Relaxed crystal structures

NbFeAs (Pnma), relaxed in r2SCAN:
{"group": "Pnma", "cell": {"a": 6.429, "b": 3.578, "c": 7.654}, "sites": [["Nb", "4c", 0.0411, 0.25, 0.1642], ["Fe", "4c", 0.1306, 0.25, 0.5561], ["As", "4c", 0.2587, 0.25, 0.8618]]}

VFeSi (Pnma), relaxed in r2SCAN:
{"group": "Pnma", "cell": {"a": 6.209, "b": 3.252, "c": 7.362}, "sites": [["V", "4c", 0.039, 0.25, 0.1577], ["Fe", "4c", 0.1359, 0.25, 0.5638], ["Si", "4c", 0.2617, 0.25, 0.8612]]}

TaFeSi (Pnma), relaxed in PBE:
{"group": "Pnma", "cell": {"a": 6.179, "b": 3.741, "c": 6.967}, "sites": [["Ta", "4c", 0.0139, 0.25, 0.1881], ["Fe", "4c", 0.1484, 0.25, 0.5657], ["Si", "4c", 0.2789, 0.25, 0.8861]]}

FeRuIr (Amm2), relaxed in r2SCAN:
{"group": "Amm2", "cell": {"a": 4.258, "b": 8.088, "c": 4.635}, "sites": [["Ir", "2a", 0, 0, 0], ["Fe", "4d", 0, 0.3332, -0.0034], ["Ir", "2b", 0.5, 0, 0.3436], ["Ru", "4e", 0.5, 0.3316, 0.3342]]}

FeOsIr (Amm2), relaxed in r2SCAN:
{"group": "Amm2", "cell": {"a": 4.28, "b": 8.081, "c": 4.665}, "sites": [["Ir", "2a", 0, 0, 0], ["Fe", "4d", 0, 0.3301, 0.0013], ["Ir", "2b", 0.5, 0, 0.3412], ["Os", "4e", 0.5, 0.3326, 0.337]]}

FeRhIr (Amm2), relaxed in r2SCAN:
{"group": "Amm2", "cell": {"a": 4.262, "b": 8.114, "c": 4.68}, "sites": [["Rh", "2a", 0, 0, 0], ["Fe", "4d", 0, 0.3322, 0.0017], ["Rh", "2b", 0.5, 0, 0.3395], ["Ir", "4e", 0.5, 0.3291, 0.3293]]}

FeRhIr (Cmcm), relaxed in r2SCAN:
{"group": "Cmcm", "cell": {"a": 8.1, "b": 4.672, "c": 8.575}, "sites": [["Rh", "4a", 0, 0, 0], ["Fe", "8e", 0.3325, 0, 0], ["Rh", "4c", 0, 0.3368, 0.25], ["Ir", "8g", 0.3298, 0.3284, 0.25]]}

FeIrSi (Pnma), relaxed in r2SCAN:
{"group": "Pnma", "cell": {"a": 6.287, "b": 3.674, "c": 7.092}, "sites": [["Fe", "4c", 0.0247, 0.25, 0.1568], ["Ir", "4c", 0.1526, 0.25, 0.5674], ["Si", "4c", 0.2724, 0.25, 0.8732]]}

LiFeAs (Pnma), relaxed in r2SCAN:
{"group": "Pnma", "cell": {"a": 6.823, "b": 3.72, "c": 7.171}, "sites": [["Li", "4c", 0.0335, 0.25, 0.1657], ["Fe", "4c", 0.1188, 0.25, 0.5539], ["As", "4c", 0.2608, 0.25, 0.8665]]}

LiFeAs (P63mc), relaxed in r2SCAN:
{"group": "P6_3mc", "cell": {"a": 4.078, "c": 6.48}, "sites": [["Li", "2a", 0, 0, 0.18], ["Fe", "2b", "1/3", "2/3", -0.0359], ["As", "2b", "1/3", "2/3", 0.3548]]}
